Relaxed point defects in Zn3In2Te6 (C2)

Each is one defect in a periodic cell, named by the atoms that it adds and removes. Nearby atoms may have rearranged, and its site needn't be the most stable one. Unless it was free, the lattice is the bulk crystal's, which may come from another functional.

One Te vacancy (In12Te35Zn18), relaxed in r2SCAN+rVV10:
65
Lattice="-4.1379 9.1861 -8.278 0 -18.3722 0 -17.8504 9.1861 -8.3174" pbc="T T T"
Te -18.509 1.682 -13.135
Te -18.567 13.882 -13.059
Te -18.622 7.754 -13.037
Zn -16.499 -2.877 -12.425
Zn -16.409 3.295 -12.432
Zn -16.54 9.376 -12.432
Te -14.449 -4.46 -11.763
Te -14.351 1.673 -11.811
Te -14.465 7.743 -11.826
Zn -18.995 -0.294 -11.562
Zn -12.336 9.173 -11.082
Zn -19.211 -6.127 -11.043
Zn -12.33 -3.021 -10.991
Zn -12.2 3.1 -10.99
Te -10.47 -4.715 -10.261
Te -17.371 4.404 -10.291
Te -10.468 7.512 -10.288
Te -17.351 10.57 -10.266
Te -17.317 -1.666 -10.233
Te -10.388 1.38 -10.225
In -15.128 -0.014 -9.681
In -15.189 6.016 -9.69
In -8.304 9.129 -9.668
In -15.206 -6.17 -9.627
In -8.304 -3.112 -9.614
In -7.952 2.532 -9.243
Te -12.829 -7.547 -9.046
Te -5.959 -4.492 -8.979
Te -12.816 -1.397 -8.961
Te -12.814 4.717 -8.983
Te -5.981 7.731 -8.981
Te -9.169 -7.55 -7.595
Te -9.133 -1.385 -7.593
Te -16.06 1.656 -7.628
Te -9.138 4.587 -7.63
Te -16.025 7.74 -7.625
Te -16.049 -4.47 -7.541
In -6.866 0.373 -7.288
In -13.656 -9.274 -7.002
In -6.822 -6.19 -6.913
In -13.695 -3.098 -6.904
In -13.701 3.005 -6.942
In -6.883 6.064 -6.906
Te -4.815 -1.486 -6.4
Te -11.496 -10.868 -6.297
Te -4.647 -7.8 -6.314
Te -11.503 -4.706 -6.336
Te -11.542 1.402 -6.289
Te -4.713 4.426 -6.327
Zn -9.643 -9.163 -5.553
Zn -9.62 -3.025 -5.577
Zn -2.853 0.012 -5.571
Zn -2.825 6.088 -5.582
Zn -9.692 3.113 -5.507
Zn -2.876 -6.067 -5.443
Te -7.529 -4.477 -4.772
Te -7.589 1.654 -4.801
Te -7.554 -10.602 -4.748
Zn -5.478 -2.818 -4.2
Zn -5.511 -8.929 -4.146
Zn -5.544 3.266 -4.146
Te -3.463 -10.631 -3.553
Te -3.461 1.649 -3.538
Te -3.497 -4.646 -3.319
Zn -1.423 -3.122 -2.741
